Relaxed structures from a DFT study of Ag at the Σ3 (111)[1-10] symmetric tilt grain boundary (coherent twin) in fcc Cu

They can include metastable forms and reference structures, such as a clean host or a free molecule. Learned potentials proposed many of the starting structures, and made any amorphous part.

A bicrystal and its third vector (AgCu143), relaxed in r2SCAN:
144
Lattice="7.5851 -4.3793 0 7.5851 4.3793 0 0 0 24.8078" pbc="T T T"
Cu 5.037 -2.179 0
Cu 7.566 -2.179 0
Cu 10.095 -2.179 0
Cu 1.245 0.011 0
Cu 3.774 0.011 0
Cu 6.302 0.011 0
Cu 8.83 0.011 0
Cu 11.359 0.011 0
Cu 13.887 0.011 0
Cu 5.038 2.201 0
Cu 7.566 2.2 0
Cu 10.094 2.201 0
Cu 6.302 -2.908 2.067
Cu 8.831 -2.909 2.066
Cu 2.51 -0.719 2.066
Cu 5.038 -0.719 2.067
Cu 7.567 -0.719 2.067
Cu 10.096 -0.719 2.067
Cu 12.624 -0.719 2.067
Cu 3.775 1.471 2.067
Cu 6.303 1.47 2.067
Cu 8.831 1.47 2.067
Cu 11.359 1.471 2.067
Cu 7.567 3.66 2.066
Cu 7.567 -3.638 4.125
Cu 3.774 -1.449 4.127
Cu 6.302 -1.448 4.129
Cu 8.832 -1.45 4.127
Cu 11.361 -1.448 4.129
Cu 2.511 0.741 4.125
Cu 5.04 0.741 4.129
Cu 7.567 0.739 4.129
Cu 10.096 0.739 4.129
Cu 12.623 0.741 4.129
Cu 6.304 2.931 4.127
Cu 8.832 2.929 4.125
Cu 5.035 -2.176 6.191
Cu 7.566 -2.179 6.187
Cu 10.098 -2.179 6.187
Cu 1.247 0.011 6.183
Cu 3.776 0.012 6.187
Cu 6.304 0.011 6.196
Cu 8.832 0.005 6.191
Cu 11.36 0.011 6.196
Cu 13.888 0.012 6.187
Cu 5.044 2.203 6.191
Cu 7.569 2.199 6.187
Cu 10.095 2.199 6.187
Cu 6.293 -2.902 8.243
Cu 8.833 -2.907 8.242
Cu 2.513 -0.72 8.242
Cu 3.787 1.477 8.243
Cu 8.832 1.458 8.244
Cu 7.567 3.66 8.242
Cu 5.035 -0.715 8.26
Cu 7.567 -0.725 8.26
Cu 10.098 -0.725 8.26
Cu 12.63 -0.715 8.26
Cu 6.31 1.473 8.26
Cu 11.355 1.473 8.26
Cu 7.539 -3.622 10.273
Cu 8.833 -1.46 10.329
Cu 3.766 -1.443 10.329
Cu 6.292 -1.444 10.322
Cu 11.374 -1.444 10.322
Cu 5.051 0.749 10.322
Cu 7.571 0.727 10.322
Cu 10.095 0.727 10.322
Cu 12.615 0.749 10.322
Cu 2.542 0.758 10.273
Cu 6.315 2.936 10.329
Cu 8.833 2.896 10.273
Cu 5.034 -2.175 12.405
Cu 7.534 -2.134 12.404
Cu 10.134 -2.134 12.405
Ag 1.249 0.011 12.405
Cu 3.834 0.019 12.405
Cu 6.305 0.011 12.405
Cu 8.834 0.002 12.405
Cu 11.362 0.011 12.405
Cu 13.834 0.019 12.404
Cu 7.549 2.148 12.405
Cu 10.119 2.147 12.405
Cu 5.049 2.205 12.405
Cu 7.54 -3.622 14.536
Cu 8.834 -1.461 14.48
Cu 3.767 -1.444 14.48
Cu 6.293 -1.444 14.487
Cu 11.375 -1.444 14.487
Cu 5.052 0.748 14.487
Cu 7.572 0.727 14.487
Cu 10.096 0.727 14.487
Cu 12.616 0.748 14.487
Cu 2.543 0.757 14.536
Cu 6.315 2.936 14.48
Cu 8.834 2.896 14.536
Cu 5.036 -0.715 16.549
Cu 7.568 -0.726 16.549
Cu 10.099 -0.726 16.549
Cu 12.631 -0.715 16.549
Cu 6.311 1.472 16.549
Cu 11.356 1.472 16.549
Cu 6.294 -2.903 16.565
Cu 8.833 -2.908 16.567
Cu 2.513 -0.72 16.567
Cu 3.788 1.477 16.565
Cu 8.833 1.457 16.565
Cu 7.568 3.659 16.567
Cu 5.035 -2.176 18.617
Cu 7.566 -2.179 18.621
Cu 10.098 -2.179 18.621
Cu 1.247 0.011 18.625
Cu 3.776 0.012 18.621
Cu 6.304 0.011 18.612
Cu 8.832 0.005 18.617
Cu 11.36 0.011 18.612
Cu 13.888 0.012 18.621
Cu 5.044 2.203 18.617
Cu 7.569 2.199 18.621
Cu 10.095 2.199 18.621
Cu 7.566 -3.638 20.683
Cu 3.773 -1.448 20.681
Cu 6.301 -1.448 20.679
Cu 8.831 -1.45 20.681
Cu 11.361 -1.448 20.679
Cu 2.511 0.741 20.683
Cu 5.04 0.742 20.679
Cu 7.567 0.74 20.679
Cu 10.095 0.74 20.679
Cu 12.622 0.742 20.679
Cu 6.303 2.931 20.681
Cu 8.831 2.93 20.683
Cu 6.301 -2.908 22.741
Cu 8.83 -2.908 22.743
Cu 2.509 -0.719 22.743
Cu 5.038 -0.718 22.741
Cu 7.566 -0.719 22.741
Cu 10.095 -0.719 22.741
Cu 12.623 -0.718 22.741
Cu 3.774 1.471 22.741
Cu 6.302 1.471 22.741
Cu 8.83 1.47 22.741
Cu 11.358 1.471 22.741
Cu 7.566 3.661 22.742

A bicrystal and its third vector (AgCu71), relaxed in r2SCAN:
72
Lattice="5.0567 4.3793 0 -2.5284 4.3793 0 -0.0001 0.0001 24.8642" pbc="T T T"
Cu -0.008 2.198 0.001
Cu 2.52 2.197 0.001
Cu -1.272 4.387 0.001
Cu 1.256 4.387 0.001
Cu 3.784 4.387 0.001
Cu 2.52 6.577 0.001
Cu 1.254 1.468 2.069
Cu -0.01 3.658 2.068
Cu 2.518 3.657 2.067
Cu 1.254 5.847 2.067
Cu 3.783 5.847 2.068
Cu 2.518 8.037 2.067
Cu -0.008 0.736 4.129
Cu -1.271 2.927 4.127
Cu 1.257 2.926 4.13
Cu -0.007 5.116 4.131
Cu 2.52 5.115 4.127
Cu 1.256 7.305 4.127
Cu -0.005 2.195 6.189
Cu 2.523 2.195 6.194
Cu -1.269 4.384 6.192
Cu 1.261 4.384 6.195
Cu 3.784 4.381 6.189
Cu 2.522 6.574 6.184
Cu 3.784 5.838 8.237
Cu 2.523 8.03 8.246
Cu 1.262 1.466 8.254
Cu 2.524 3.649 8.27
Cu 0.001 3.651 8.255
Cu 1.268 5.847 8.254
Cu -0.023 0.739 10.283
Cu -1.269 2.895 10.284
Cu 1.26 2.916 10.349
Cu 0.025 5.126 10.292
Cu 2.526 5.107 10.33
Cu 1.271 7.306 10.34
Cu -0.014 2.184 12.433
Cu 2.555 2.231 12.433
Ag -1.268 4.38 12.434
Cu 1.299 4.377 12.433
Cu 3.749 4.387 12.433
Cu 2.499 6.527 12.433
Cu 1.26 2.916 14.517
Cu 2.526 5.106 14.537
Cu 1.271 7.306 14.527
Cu -0.023 0.74 14.584
Cu -1.269 2.895 14.583
Cu 0.026 5.126 14.575
Cu 1.262 1.466 16.613
Cu 2.525 3.649 16.596
Cu 0.002 3.651 16.611
Cu 1.268 5.847 16.613
Cu 3.784 5.838 16.629
Cu 2.523 8.031 16.62
Cu -0.004 2.195 18.678
Cu 2.523 2.195 18.672
Cu -1.269 4.384 18.675
Cu 1.261 4.384 18.671
Cu 3.785 4.381 18.678
Cu 2.523 6.574 18.683
Cu -0.007 0.736 20.738
Cu -1.271 2.927 20.74
Cu 1.258 2.927 20.737
Cu -0.006 5.116 20.736
Cu 2.521 5.115 20.74
Cu 1.256 7.305 20.74
Cu 1.254 1.468 22.798
Cu -0.01 3.658 22.799
Cu 2.518 3.657 22.799
Cu 1.254 5.847 22.8
Cu 3.783 5.847 22.799
Cu 2.518 8.037 22.799

A bicrystal and its third vector (AgCu35), relaxed in r2SCAN:
{"group": "Amm2", "cell": {"a": 24.958, "b": 7.585, "c": 4.379}, "sites": [["Ag", "2a", 0, 0, 0.1628], ["Cu", "2b", 0.5, 0, 0.163], ["Cu", "4c", 0.087, 0, 0.8237], ["Cu", "4c", 0.1694, 0, 0.4958], ["Cu", "4c", 0.252, 0, 0.163], ["Cu", "4c", 0.3346, 0, 0.8296], ["Cu", "4c", 0.4172, 0, 0.4964], ["Cu", "4d", 0, 0.1667, 0.6628], ["Cu", "4e", 0.5, 0.1667, 0.663], ["Cu", "8f", 0.087, 0.1696, 0.3324], ["Cu", "8f", 0.1694, 0.1664, 0.9965], ["Cu", "8f", 0.252, 0.1667, 0.663], ["Cu", "8f", 0.3346, 0.1667, 0.3297], ["Cu", "8f", 0.4172, 0.1667, 0.9964]]}
